Relaxed structures from a DFT study of interstitial H in amorphous Sn-Zn oxide (Sn:Zn = 1:2)

They can include metastable forms and reference structures, such as a clean host or a free molecule. Learned potentials proposed many of the starting structures, and made any amorphous part.

A periodic cell (HO88Sn22Zn44, charge -1), relaxed in r2SCAN:
155
Lattice="12.6214 0 0 0 12.6214 0 0 0 12.6214" pbc="T T T"
Sn 7.526 2.402 0.194
Zn 11.941 2.136 0.332
Zn 8.116 5.864 0.277
O 3.739 3.399 0.408
Sn 5.102 8.546 0.495
Zn 1.794 3.549 0.647
O 1.161 5.379 0.583
O 11.676 6.943 0.604
Zn 10.666 8.606 0.76
O 3.41 9.652 0.836
Zn 10.073 0.127 0.869
Zn 5.299 0.399 0.875
O 11.114 3.727 1.023
O 9.312 11.011 0.956
O 8.213 4.122 1.055
H 8.897 6.924 1.232
Zn 1.57 9.037 1.237
O 4.389 6.819 1.301
Zn 0.32 11.62 1.423
O 8.951 1.621 1.475
Zn 12.05 5.323 1.639
Zn 2.562 6.292 1.613
O 11.776 0.58 1.685
O 6.067 2.175 1.781
O 12.383 9.73 1.768
Sn 4.618 3.533 2.209
O 1.013 2.772 2.288
Sn 9.639 3.384 2.355
O 5.857 8.802 2.383
O 4.702 12.155 2.418
O 10 8.563 2.598
O 3.116 4.818 2.725
O 1.742 7.692 2.66
O 5.952 4.9 2.788
Zn 8.913 6.967 2.844
Zn 9.101 10.918 2.821
O 1.417 12.479 2.842
Sn 5.555 6.876 2.979
Zn 5.084 10.452 3.185
Zn 3.308 0.463 3.294
Zn 7.117 1.371 3.286
O 9.973 5.306 3.322
Sn 12.587 1.289 3.406
O 0.21 5.224 3.499
O 7.755 12.11 3.45
O 3.714 2.416 3.647
Sn 11.61 9.201 3.617
O 10.892 2.414 3.73
Sn 1.8 3.837 3.835
O 8.237 3.018 3.857
O 7.328 6.802 3.994
O 10.583 10.829 4.003
O 3.292 10.073 4.107
Zn 7.124 4.534 4.416
O 4.222 7.069 4.412
Sn 2.485 8.308 4.389
Zn 1.485 11.234 4.39
O 0.704 9.464 4.598
Sn 11.368 5.709 4.691
O 1.022 2.302 4.827
O 11.095 7.672 5.02
O 5.789 10.681 5.016
O 12.512 0.051 5.14
O 6.26 1.139 5.141
Zn 9.537 2.116 5.093
O 2.852 12.525 5.196
Sn 7.218 11.995 5.38
Zn 4.684 2.247 5.496
O 5.465 4.147 5.527
O 2.193 4.77 5.525
Zn 3.896 5.6 5.66
Zn 10.82 11.764 5.666
O 9.169 0.271 5.767
Zn 4.046 11.045 5.777
Zn 7.408 7.356 5.856
Sn 1.477 0.964 6.33
O 7.801 5.335 6.264
O 2.628 7.904 6.291
O 11.165 4.957 6.442
O 8.72 8.686 6.458
O 3.136 2.2 6.787
O 9.531 2.778 6.915
O 11.283 10.309 6.862
Zn 1.712 3.741 7.099
Sn 10.632 8.416 7.078
O 6.219 8.124 7.211
O 7.489 11.321 7.258
Sn 6.175 4.55 7.419
Zn 4.319 8.415 7.363
O 0.499 2.281 7.499
Sn 9.395 4.715 7.518
O 3.899 10.324 7.52
O 1.401 11.983 7.506
Zn 8.888 0.93 7.557
O 4.459 5.6 7.552
O 12.342 7.574 7.628
Zn 1.471 8.339 7.783
Zn 11.359 2.47 8.056
O 5.783 2.768 8.133
O 9.787 6.629 8.121
Sn 7.603 9.316 8.123
Zn 12.477 10.953 8.193
O 1.475 5.095 8.416
Zn 4.09 1.943 8.469
Zn 12.233 5.794 8.517
O 10.545 0.826 8.723
Zn 6.342 12.21 8.743
O 7.765 4.45 8.753
O 3.144 7.752 8.829
O 4.449 0.093 8.904
O 9.696 9.103 8.902
Sn 2.846 11.395 8.861
O 10.812 4.153 8.994
O 1.355 9.864 9.043
O 7.76 0.979 9.14
Sn 3.162 5.793 9.201
O 6.665 10.428 9.473
Zn 7.025 2.754 9.676
O 7.611 7.847 9.847
O 1.729 0.227 10.001
O 3.453 2.893 10.101
Sn 9.654 7.273 10.065
O 11.801 11.053 10.058
O 4.861 5.412 10.194
O 11.688 6.701 10.256
Sn 9.477 0.751 10.377
Zn 10.117 10.288 10.435
Zn 9.737 4.116 10.603
Zn 6.06 6.831 10.617
Zn 5.272 10.038 10.6
O 3.428 10.509 10.605
Zn 2.821 8.413 10.674
O 2.147 6.317 10.868
Zn 0.585 10.017 10.896
O 8.851 11.605 10.886
Zn 0.008 12.613 10.96
Sn 2.635 1.501 11.199
O 8.93 2.499 11.19
O 9.099 5.749 11.212
O 4.693 8.209 11.167
O 6.402 3.265 11.43
Zn 4.629 3.926 11.38
O 9.731 8.702 11.63
O 11.034 0.797 11.735
Zn 7.763 8.745 11.743
Sn 0.396 6.656 11.759
O 1.18 8.523 11.934
O 1.009 2.302 11.988
O 6.391 10.024 12.347
O 1.012 11.415 12.285
O 6.872 0.526 12.404
Zn 2.994 11.226 12.427
O 3.652 0.414 12.453
O 6.746 7.215 12.494
Zn 7.74 11.449 12.518

A periodic cell (HO88Sn22Zn44, charge -1), relaxed in HSE06:
155
Lattice="12.6214 0 0 0 12.6214 0 0 0 12.6214" pbc="T T T"
Sn 7.529 2.412 0.207
Zn 11.949 2.134 0.339
Zn 8.117 5.854 0.262
O 3.759 3.407 0.433
Sn 5.108 8.54 0.491
O 1.18 5.382 0.561
O 11.694 6.914 0.59
Zn 1.816 3.548 0.654
Zn 10.64 8.53 0.749
O 3.422 9.643 0.818
Zn 10.074 0.143 0.859
Zn 5.279 0.438 0.871
O 11.113 3.72 1.037
O 9.287 11.042 0.979
O 8.221 4.123 1.066
H 8.833 6.974 1.227
Zn 1.579 9.036 1.238
O 4.4 6.826 1.311
Zn 0.32 11.627 1.423
O 8.957 1.641 1.467
Zn 12.078 5.3 1.633
Zn 2.572 6.287 1.624
O 11.777 0.584 1.693
O 6.07 2.199 1.792
O 12.413 9.744 1.794
Sn 4.619 3.544 2.224
O 1.005 2.785 2.296
Sn 9.642 3.379 2.359
O 5.851 8.801 2.374
O 4.705 12.172 2.416
O 10.06 8.505 2.595
O 3.103 4.804 2.73
O 1.761 7.693 2.666
O 5.932 4.914 2.804
Zn 8.912 6.956 2.85
Zn 9.1 10.965 2.836
O 1.412 12.495 2.843
Sn 5.551 6.888 2.983
Zn 5.088 10.466 3.18
Zn 3.304 0.468 3.295
Zn 7.097 1.388 3.31
O 9.973 5.301 3.32
Sn 12.59 1.295 3.405
O 0.203 5.224 3.516
O 7.761 12.142 3.486
O 3.724 2.422 3.645
Sn 11.622 9.2 3.61
O 10.892 2.402 3.723
Sn 1.789 3.84 3.838
O 8.246 3.024 3.858
O 7.316 6.813 3.99
O 10.563 10.788 4.021
O 3.293 10.072 4.102
Zn 7.122 4.537 4.417
O 4.218 7.073 4.402
Sn 2.49 8.318 4.383
Zn 1.482 11.238 4.379
O 0.709 9.462 4.588
Sn 11.355 5.727 4.678
O 1.038 2.292 4.814
O 11.119 7.678 5.027
O 5.792 10.712 5.009
O 12.504 0.061 5.129
Zn 9.541 2.115 5.095
O 6.261 1.143 5.172
O 2.837 12.525 5.195
Sn 7.215 12.01 5.397
Zn 4.673 2.255 5.499
O 5.473 4.143 5.538
O 2.209 4.748 5.521
Zn 3.896 5.609 5.667
Zn 10.818 11.751 5.663
O 9.168 0.272 5.789
Zn 4.048 11.054 5.767
Zn 7.412 7.355 5.859
Sn 1.472 0.96 6.321
O 7.794 5.337 6.273
O 2.624 7.895 6.27
O 11.125 4.971 6.408
O 8.733 8.671 6.474
O 3.129 2.178 6.797
O 9.536 2.794 6.914
O 11.282 10.299 6.874
Zn 1.722 3.726 7.099
Sn 10.636 8.415 7.084
O 6.225 8.143 7.204
O 7.482 11.299 7.248
Sn 6.179 4.541 7.414
Zn 4.32 8.424 7.355
O 0.488 2.275 7.469
Sn 9.395 4.725 7.513
O 3.869 10.322 7.501
O 1.401 11.999 7.511
Zn 8.902 0.962 7.569
O 4.483 5.601 7.558
O 12.335 7.578 7.641
Zn 1.473 8.34 7.766
Zn 11.36 2.484 8.057
O 9.792 6.627 8.127
Sn 7.609 9.305 8.119
O 5.773 2.783 8.152
Zn 12.482 10.953 8.198
O 1.496 5.084 8.416
Zn 4.096 1.922 8.475
Zn 12.245 5.802 8.541
O 7.767 4.443 8.732
Zn 6.355 12.193 8.742
O 10.541 0.853 8.752
O 3.149 7.747 8.814
Sn 2.843 11.39 8.848
O 4.449 0.066 8.885
O 9.686 9.094 8.901
O 10.813 4.168 8.982
O 1.362 9.866 9.033
O 7.762 0.977 9.146
Sn 3.165 5.803 9.19
O 6.674 10.407 9.464
Zn 7.028 2.757 9.683
O 7.613 7.831 9.832
O 1.721 0.209 10
O 3.457 2.845 10.121
Sn 9.652 7.271 10.057
O 11.796 11.033 10.062
O 4.826 5.406 10.207
O 11.683 6.699 10.272
Sn 9.467 0.763 10.387
Zn 10.1 10.289 10.43
Zn 9.742 4.118 10.594
Zn 6.046 6.819 10.618
Zn 5.277 10.028 10.598
O 3.431 10.505 10.581
Zn 2.826 8.405 10.665
O 2.124 6.333 10.831
Zn 0.602 10.02 10.89
O 8.861 11.625 10.903
Zn 12.608 12.595 10.957
Sn 2.612 1.473 11.195
O 8.927 2.503 11.191
O 9.105 5.754 11.199
O 4.692 8.207 11.172
O 6.415 3.273 11.444
Zn 4.628 3.896 11.377
O 9.723 8.69 11.619
O 11.028 0.808 11.733
Zn 7.75 8.721 11.723
Sn 0.404 6.66 11.754
O 1.179 8.518 11.933
O 1.023 2.3 12.001
O 6.394 10.009 12.342
O 1.013 11.418 12.284
O 3.647 0.407 12.431
O 6.875 0.546 12.426
Zn 2.994 11.214 12.403
O 6.732 7.202 12.485
Zn 7.723 11.456 12.522

A periodic cell (HO88Sn22Zn44, charge -1), relaxed in r2SCAN:
155
Lattice="12.6214 0 0 0 12.6214 0 0 0 12.6214" pbc="T T T"
Sn 7.508 2.373 0.164
Zn 12.007 2.131 0.343
O 3.769 3.349 0.297
Zn 1.833 3.575 0.643
O 1.198 5.386 0.552
O 11.776 6.968 0.588
Sn 4.883 8.807 0.558
Zn 10.064 0.087 0.713
Zn 5.233 0.415 0.843
Zn 10.878 8.68 0.754
O 3.241 9.852 0.845
O 11.129 3.714 0.991
O 8.189 4.101 1.016
O 9.209 11.017 0.987
O 4.481 6.891 1.108
O 7.502 7.09 1.222
Zn 1.452 9.074 1.185
O 8.96 1.594 1.392
Zn 0.313 11.648 1.37
Zn 2.659 6.34 1.537
Zn 12.062 5.326 1.598
O 11.723 0.556 1.657
O 6.044 2.16 1.737
O 12.301 9.781 1.781
Sn 4.589 3.519 2.134
O 0.946 2.749 2.246
Sn 9.624 3.364 2.287
O 5.694 8.929 2.407
O 4.677 12.222 2.43
O 3.007 4.737 2.524
O 1.765 7.718 2.539
O 10.091 8.345 2.503
O 5.896 4.873 2.716
Sn 5.739 6.898 2.734
Zn 8.815 6.961 2.708
Zn 9.045 11.116 2.827
O 1.366 12.467 2.827
O 9.924 5.323 3.168
Zn 3.24 0.484 3.279
Zn 7.03 1.458 3.3
Zn 5.057 10.556 3.252
Sn 12.529 1.274 3.388
O 0.139 5.242 3.509
O 7.669 12.218 3.467
O 3.673 2.43 3.592
Sn 11.517 9.16 3.642
O 10.845 2.407 3.708
O 8.215 3.055 3.814
Sn 1.745 3.841 3.774
O 7.332 6.724 3.991
O 4.189 6.979 4.076
O 3.247 10.086 4.111
O 10.402 10.716 4.074
Sn 2.543 8.259 4.282
Zn 1.452 11.177 4.339
Zn 7.103 4.602 4.351
O 0.66 9.4 4.543
Sn 11.227 5.753 4.619
O 0.997 2.282 4.784
O 12.433 0.026 5.124
Zn 9.481 2.166 5.076
O 10.916 7.695 5.074
O 5.758 10.742 5.072
O 6.21 1.226 5.156
O 2.789 12.505 5.171
Zn 4.618 2.325 5.435
O 2.269 4.748 5.431
Sn 7.149 12.094 5.394
O 5.482 4.162 5.479
Zn 3.941 5.705 5.531
Zn 10.751 11.743 5.677
O 9.115 0.303 5.767
Zn 7.221 7.373 5.836
Zn 3.974 11.035 5.79
H 5.669 7.831 6.129
O 2.676 7.827 6.187
Sn 1.439 0.947 6.301
O 7.774 5.401 6.304
O 11.036 5.049 6.394
O 8.505 8.668 6.586
O 3.109 2.197 6.741
O 9.494 2.832 6.907
Zn 1.716 3.756 7.002
O 11.078 10.295 6.955
Sn 10.486 8.372 7.153
O 7.386 11.435 7.295
O 0.495 2.301 7.447
Sn 6.152 4.548 7.377
Zn 4.454 8.349 7.379
Zn 8.863 1.004 7.544
O 4.429 5.592 7.463
O 3.916 10.268 7.51
O 1.375 11.971 7.497
Sn 9.353 4.77 7.559
O 12.29 7.635 7.588
Zn 1.496 8.308 7.669
Zn 11.352 2.512 7.969
O 5.806 2.774 8.14
Zn 12.457 10.89 8.142
Sn 7.592 9.592 8.195
O 1.43 5.112 8.317
O 9.741 6.655 8.289
Zn 4.088 1.97 8.401
Zn 12.226 5.864 8.498
O 6.133 8.277 8.596
O 10.563 0.853 8.651
O 7.723 4.527 8.773
O 3.132 7.722 8.77
Sn 2.851 11.357 8.833
O 4.405 0.119 8.873
Zn 6.303 12.367 8.884
O 10.863 4.179 8.953
O 1.354 9.836 8.981
Sn 3.131 5.751 9.112
O 9.434 9.053 9.073
O 7.792 1.045 9.156
Zn 7.082 2.846 9.683
O 6.881 10.701 9.715
O 1.766 0.188 10.02
O 3.453 2.953 10.017
O 11.752 10.982 10.01
O 4.86 5.451 10.079
Zn 5.987 7.005 10.127
O 11.779 6.858 10.214
Sn 9.543 0.805 10.331
Sn 9.69 7.204 10.308
Zn 5.41 9.843 10.439
Zn 10.057 10.266 10.521
O 3.534 10.426 10.525
Zn 2.887 8.361 10.619
Zn 10.047 3.993 10.691
O 2.183 6.266 10.815
Zn 0.523 9.911 10.809
Zn 0.009 12.552 10.883
O 7.703 7.186 10.966
Sn 2.645 1.573 11.14
O 9.011 11.727 11.061
O 8.946 2.519 11.159
Zn 4.654 3.999 11.305
O 4.757 8.17 11.269
O 6.451 3.383 11.435
O 9.688 5.6 11.504
O 11.121 0.864 11.664
Sn 0.452 6.635 11.728
O 9.794 8.721 11.765
O 1.247 8.503 11.882
O 1.036 2.361 11.953
O 0.925 11.339 12.223
Zn 2.897 11.283 12.21
O 6.787 0.527 12.33
O 3.619 0.428 12.38
O 6.473 9.872 12.435
Zn 7.654 11.439 12.444
Zn 7.887 8.515 12.478
Zn 8.064 5.689 12.559

A periodic cell (HO88Sn22Zn44, charge -1), relaxed in HSE06:
155
Lattice="12.6214 0 0 0 12.6214 0 0 0 12.6214" pbc="T T T"
Sn 7.507 2.385 0.177
O 3.785 3.361 0.326
Zn 12.005 2.129 0.35
O 1.214 5.385 0.527
O 11.794 6.951 0.584
Sn 4.887 8.8 0.561
Zn 10.06 0.115 0.735
Zn 1.849 3.569 0.651
Zn 5.215 0.45 0.843
Zn 10.889 8.65 0.758
O 3.253 9.84 0.828
O 11.126 3.709 1.011
O 8.196 4.1 1.023
O 9.205 11.047 0.997
O 4.491 6.898 1.115
O 7.505 7.097 1.215
Zn 1.455 9.069 1.181
O 8.954 1.615 1.401
Zn 0.298 11.649 1.379
Zn 2.668 6.33 1.547
Zn 12.087 5.309 1.593
O 11.726 0.565 1.672
O 6.046 2.18 1.749
O 12.305 9.777 1.788
Sn 4.589 3.527 2.151
O 0.944 2.759 2.259
Sn 9.625 3.367 2.296
O 5.693 8.926 2.4
O 4.669 12.228 2.422
O 2.997 4.726 2.536
O 1.781 7.719 2.538
O 10.113 8.329 2.513
O 5.881 4.887 2.718
Sn 5.732 6.905 2.741
Zn 8.808 6.964 2.706
Zn 9.038 11.108 2.837
O 1.355 12.477 2.831
O 9.921 5.322 3.176
Zn 5.06 10.565 3.249
Zn 3.236 0.486 3.282
Zn 7.032 1.46 3.31
Sn 12.532 1.281 3.393
O 0.134 5.241 3.523
O 7.682 12.222 3.494
O 3.683 2.433 3.591
Sn 11.524 9.161 3.64
O 10.845 2.4 3.703
O 8.223 3.06 3.815
Sn 1.737 3.843 3.781
O 7.322 6.731 3.983
O 4.184 6.989 4.066
O 3.247 10.083 4.11
O 10.407 10.702 4.072
Zn 7.098 4.606 4.347
Sn 2.546 8.267 4.27
Zn 1.453 11.181 4.333
O 0.663 9.399 4.519
Sn 11.221 5.767 4.607
O 1.01 2.276 4.776
O 12.426 0.043 5.122
Zn 9.485 2.165 5.078
O 10.948 7.699 5.071
O 5.76 10.767 5.066
O 6.216 1.222 5.173
O 2.776 12.504 5.172
Zn 4.617 2.333 5.437
O 2.276 4.728 5.431
Sn 7.152 12.101 5.406
O 5.49 4.16 5.484
Zn 3.915 5.74 5.553
Zn 10.748 11.733 5.673
O 9.11 0.302 5.788
Zn 7.226 7.373 5.84
Zn 3.979 11.042 5.783
H 5.649 7.822 6.09
O 2.654 7.794 6.155
Sn 1.435 0.946 6.295
O 7.768 5.404 6.312
O 11 5.069 6.367
O 8.527 8.656 6.588
O 3.105 2.177 6.749
O 9.501 2.849 6.904
Zn 1.727 3.743 7.008
O 11.087 10.279 6.954
Sn 10.492 8.367 7.158
O 7.384 11.397 7.279
O 0.487 2.295 7.425
Sn 6.156 4.542 7.366
Zn 4.47 8.362 7.38
O 4.446 5.584 7.475
O 3.884 10.259 7.493
O 1.376 11.986 7.502
Zn 8.879 1.037 7.556
Sn 9.351 4.781 7.552
O 12.282 7.633 7.603
Zn 1.501 8.305 7.652
Zn 11.354 2.524 7.976
O 5.793 2.79 8.146
Zn 12.459 10.891 8.146
Sn 7.601 9.569 8.188
O 1.454 5.101 8.327
O 9.742 6.657 8.296
Zn 4.092 1.95 8.407
Zn 12.238 5.864 8.52
O 6.174 8.23 8.541
O 10.553 0.882 8.687
O 7.724 4.513 8.749
O 4.405 0.09 8.847
O 3.141 7.722 8.752
Sn 2.847 11.352 8.821
O 10.855 4.193 8.94
Zn 6.314 12.343 8.862
O 1.36 9.838 8.97
Sn 3.14 5.767 9.107
O 9.433 9.047 9.065
O 7.787 1.039 9.156
Zn 7.074 2.845 9.682
O 6.868 10.668 9.686
O 1.757 0.173 10.021
O 3.459 2.911 10.039
O 11.75 10.972 10.012
O 4.834 5.461 10.101
Zn 5.986 7.013 10.113
O 11.773 6.839 10.235
Sn 9.523 0.805 10.346
Sn 9.689 7.204 10.306
Zn 5.406 9.882 10.491
Zn 10.05 10.264 10.517
O 3.524 10.432 10.514
Zn 2.896 8.358 10.61
Zn 10.023 3.996 10.669
O 2.166 6.296 10.784
Zn 0.544 9.923 10.802
O 7.71 7.201 10.945
Zn 12.608 12.541 10.889
O 8.99 11.723 11.039
Sn 2.621 1.55 11.135
O 8.94 2.514 11.165
Zn 4.654 3.979 11.305
O 4.765 8.184 11.271
O 6.457 3.377 11.442
O 9.667 5.601 11.484
O 11.101 0.86 11.673
Sn 0.46 6.643 11.728
O 9.806 8.712 11.759
O 1.243 8.505 11.879
O 1.043 2.351 11.966
O 0.921 11.343 12.231
Zn 2.891 11.281 12.207
O 3.616 0.429 12.36
O 6.797 0.544 12.359
O 6.466 9.876 12.441
Zn 7.883 8.51 12.459
Zn 7.657 11.451 12.457
Zn 8.068 5.69 12.568

A periodic cell (HO88Sn22Zn44, charge -1), relaxed in r2SCAN:
155
Lattice="12.6214 0 0 0 12.6214 0 0 0 12.6214" pbc="T T T"
Sn 7.428 2.243 0.079
Zn 12.027 2.037 0.262
O 3.672 3.424 0.349
Zn 8.248 5.68 0.286
O 10.961 3.606 0.472
Zn 1.719 3.633 0.589
O 11.687 7.085 0.602
Zn 10.065 0.112 0.749
O 1.058 5.434 0.695
Sn 4.874 8.808 0.663
Zn 10.733 8.775 0.745
Zn 5.188 0.349 0.882
O 8.048 3.949 0.925
O 3.196 9.803 0.881
O 9.329 10.965 0.902
O 4.408 6.92 1.244
O 7.438 7.151 1.171
Zn 1.422 9.012 1.258
O 8.877 1.526 1.396
Zn 0.285 11.589 1.41
O 11.758 0.535 1.613
Zn 2.577 6.329 1.61
O 5.979 2.118 1.7
Zn 11.85 5.601 1.883
O 12.289 9.735 1.898
Sn 9.642 3.375 2.095
Sn 4.576 3.531 2.147
O 0.924 2.752 2.19
O 4.544 12.097 2.393
O 9.954 5.345 2.451
O 9.862 8.517 2.487
O 5.704 8.924 2.492
O 3.054 4.799 2.659
O 5.922 4.874 2.72
O 1.744 7.73 2.694
Zn 8.976 11.037 2.745
Sn 5.748 6.887 2.803
Zn 8.883 6.909 2.764
O 1.385 12.47 2.798
Zn 7.165 1.496 3.19
Zn 3.261 0.543 3.266
Zn 5.015 10.537 3.336
Sn 12.551 1.283 3.352
O 7.611 12.169 3.362
O 10.861 2.402 3.509
O 3.701 2.429 3.597
O 0.066 5.172 3.63
O 8.291 3.102 3.731
Sn 1.65 3.889 3.738
Sn 11.335 9.181 3.661
O 7.367 6.728 4.025
O 10.339 10.82 4.042
O 3.191 9.974 4.21
Zn 7.173 4.577 4.343
O 4.336 6.98 4.306
Zn 1.581 11.2 4.257
Sn 2.611 8.094 4.446
O 1.05 2.274 4.745
O 0.438 9.68 4.754
Zn 9.61 2.305 4.99
O 12.435 0.098 5.115
O 6.265 1.279 5.052
O 11.029 7.768 5.109
O 5.744 10.798 5.116
O 2.832 12.509 5.157
Sn 7.182 12.153 5.313
Zn 4.661 2.307 5.42
Sn 12.618 6.313 5.423
O 5.54 4.164 5.481
O 2.232 4.751 5.458
Zn 4.006 5.499 5.567
H 0.012 9.887 5.631
Zn 10.746 11.845 5.633
O 9.139 0.412 5.657
Zn 7.517 7.294 5.894
Zn 3.967 11.051 5.857
Sn 1.457 0.947 6.281
O 7.906 5.335 6.27
O 8.72 8.797 6.327
O 2.782 7.96 6.391
O 3.154 2.184 6.733
O 11.425 5.205 6.699
O 9.685 2.885 6.843
O 11.359 10.33 6.796
Zn 1.77 3.712 7.054
Sn 10.566 8.459 7.116
O 7.504 11.49 7.192
O 6.327 8.107 7.311
Sn 6.257 4.556 7.373
Zn 4.423 8.407 7.446
Zn 8.943 1.079 7.457
O 0.543 2.275 7.481
O 4.499 5.575 7.525
O 1.454 11.979 7.504
Sn 9.532 4.768 7.595
O 12.373 7.687 7.591
O 3.964 10.321 7.591
Zn 1.565 8.349 7.858
Sn 7.604 9.569 7.884
Zn 11.438 2.529 8.135
O 5.852 2.774 8.084
O 9.718 6.716 8.223
Zn 12.512 10.987 8.193
O 1.495 5.155 8.286
Zn 4.152 1.974 8.399
Zn 12.233 5.785 8.54
O 10.592 0.814 8.628
O 7.8 4.515 8.735
Zn 6.345 12.295 8.803
O 3.237 7.729 8.931
O 9.456 9.15 8.863
Sn 2.897 11.379 8.917
O 4.444 0.138 8.957
O 7.807 1.008 9.03
O 1.395 9.879 9.069
O 10.805 4.086 9.187
Sn 3.156 5.739 9.173
O 6.641 10.43 9.38
Zn 7.167 2.828 9.624
O 3.392 2.948 9.975
O 11.736 10.915 10.011
O 1.735 0.14 10.06
O 4.835 5.386 10.202
O 11.711 6.759 10.235
Sn 9.61 7.204 10.211
Sn 9.497 0.748 10.271
Zn 9.988 10.258 10.41
Zn 5.992 6.775 10.502
O 7.603 7.636 10.53
Zn 5.42 9.879 10.625
O 3.552 10.431 10.632
Zn 2.897 8.335 10.768
O 8.799 11.643 10.836
O 2.112 6.195 10.86
Zn 0.508 9.867 10.856
Zn 12.598 12.479 10.909
Sn 2.621 1.561 11.119
O 8.869 2.435 11.128
Zn 10.198 3.932 11.167
O 6.291 3.075 11.317
Zn 4.598 3.868 11.337
O 9.329 5.628 11.376
O 4.784 8.124 11.37
O 11.04 0.726 11.636
O 9.749 8.713 11.667
Sn 0.374 6.606 11.786
O 1.012 2.392 11.874
O 1.233 8.457 11.936
Zn 7.835 8.485 12.342
O 0.889 11.281 12.262
Zn 2.867 11.291 12.302
O 6.734 0.374 12.375
O 3.552 0.456 12.427
O 6.434 9.893 12.453
Zn 7.733 11.39 12.464

A periodic cell (HO88Sn22Zn44, charge -1), relaxed in HSE06:
155
Lattice="12.6214 0 0 0 12.6214 0 0 0 12.6214" pbc="T T T"
Sn 7.421 2.232 0.084
Zn 12.036 2.044 0.282
O 3.705 3.432 0.364
O 10.971 3.613 0.535
Zn 8.495 5.676 0.515
Zn 1.757 3.617 0.59
O 1.11 5.431 0.638
O 11.722 7.049 0.592
Zn 10.071 0.109 0.737
Sn 4.867 8.803 0.654
Zn 10.763 8.721 0.754
Zn 5.167 0.377 0.861
O 8.043 3.909 0.935
O 3.199 9.788 0.859
O 9.311 10.977 0.913
O 4.444 6.917 1.235
O 7.461 7.145 1.233
Zn 1.43 8.991 1.262
O 8.874 1.507 1.397
Zn 0.278 11.588 1.417
O 11.755 0.537 1.628
Zn 2.613 6.305 1.599
O 5.982 2.121 1.701
Zn 11.816 5.5 1.801
O 12.317 9.722 1.923
Sn 9.616 3.327 2.108
O 0.915 2.755 2.183
Sn 4.585 3.528 2.157
O 9.852 5.36 2.314
O 4.55 12.106 2.375
O 9.909 8.52 2.502
O 5.692 8.922 2.477
O 3.039 4.768 2.654
O 5.915 4.872 2.733
Sn 5.826 6.885 2.749
O 1.816 7.719 2.712
Zn 8.975 11.057 2.751
O 1.372 12.474 2.805
Zn 8.923 6.961 2.896
Zn 7.135 1.49 3.205
Zn 3.255 0.537 3.253
Sn 12.554 1.291 3.349
Zn 5.083 10.574 3.319
O 7.61 12.17 3.394
O 10.859 2.407 3.514
O 3.747 2.406 3.582
O 0.006 5.16 3.584
O 8.293 3.099 3.744
Sn 1.598 3.922 3.721
Sn 11.35 9.21 3.679
O 10.351 10.839 4.031
O 7.374 6.722 4.053
O 3.221 10.014 4.182
O 4.416 6.973 4.275
Zn 1.58 11.208 4.268
Zn 7.163 4.571 4.356
Sn 2.763 8.126 4.382
O 1.068 2.282 4.715
O 0.428 9.706 4.771
Zn 9.612 2.312 5.009
O 12.425 0.139 5.113
O 6.268 1.274 5.076
O 10.998 7.811 5.114
O 5.759 10.823 5.117
O 2.812 12.525 5.157
Sn 7.193 12.169 5.333
Zn 4.646 2.306 5.41
O 2.263 4.734 5.417
Sn 12.559 6.318 5.413
O 5.551 4.149 5.495
Zn 4.027 5.485 5.534
H 12.616 9.912 5.638
Zn 10.746 11.857 5.627
O 9.133 0.419 5.681
Zn 3.985 11.097 5.838
Zn 7.493 7.292 5.928
Sn 1.446 0.97 6.271
O 7.885 5.341 6.31
O 2.767 7.945 6.311
O 8.711 8.79 6.341
O 3.14 2.18 6.734
O 11.34 5.245 6.714
O 11.345 10.344 6.797
O 9.662 2.909 6.857
Zn 1.769 3.732 7.024
Sn 10.545 8.486 7.135
O 7.495 11.487 7.191
O 6.314 8.146 7.308
O 0.516 2.306 7.43
Sn 6.248 4.541 7.381
Zn 4.406 8.431 7.418
Zn 8.95 1.107 7.476
O 4.511 5.573 7.511
O 3.911 10.326 7.55
O 1.44 12.021 7.507
Sn 9.506 4.782 7.631
O 12.329 7.735 7.642
Zn 1.551 8.36 7.794
Sn 7.603 9.581 7.881
Zn 11.427 2.55 8.136
O 5.837 2.772 8.087
Zn 12.502 11.002 8.191
O 1.504 5.154 8.284
O 9.697 6.726 8.285
Zn 4.14 1.958 8.397
Zn 12.226 5.822 8.52
O 10.585 0.838 8.655
O 7.775 4.506 8.746
O 9.428 9.185 8.84
Zn 6.342 12.289 8.81
O 4.428 0.114 8.931
O 3.222 7.739 8.873
Sn 2.88 11.376 8.894
O 7.808 1.001 9.045
O 1.391 9.886 9.034
Sn 3.161 5.765 9.136
O 10.77 4.084 9.199
O 6.628 10.421 9.37
Zn 7.149 2.813 9.629
O 3.386 2.9 9.99
O 11.73 10.905 10.011
O 1.722 0.115 10.06
O 4.806 5.379 10.188
Sn 9.492 0.749 10.282
O 11.716 6.728 10.257
Sn 9.617 7.166 10.261
Zn 9.978 10.241 10.407
Zn 5.991 6.743 10.539
O 7.617 7.588 10.562
Zn 5.414 9.867 10.623
O 3.54 10.419 10.599
Zn 2.898 8.32 10.735
O 2.12 6.253 10.808
Zn 0.526 9.871 10.833
O 8.819 11.649 10.851
Zn 12.575 12.462 10.917
Sn 2.597 1.528 11.107
O 8.869 2.418 11.149
Zn 10.167 3.927 11.166
O 6.28 3.033 11.32
Zn 4.596 3.843 11.318
O 4.778 8.117 11.367
O 9.373 5.633 11.461
O 11.038 0.744 11.64
O 9.76 8.691 11.673
Sn 0.402 6.611 11.769
O 1.023 2.375 11.886
O 1.226 8.461 11.932
O 0.877 11.275 12.266
Zn 2.853 11.271 12.272
O 3.541 0.44 12.397
O 6.739 0.37 12.387
Zn 7.825 8.434 12.361
O 6.432 9.861 12.45
Zn 7.723 11.376 12.46
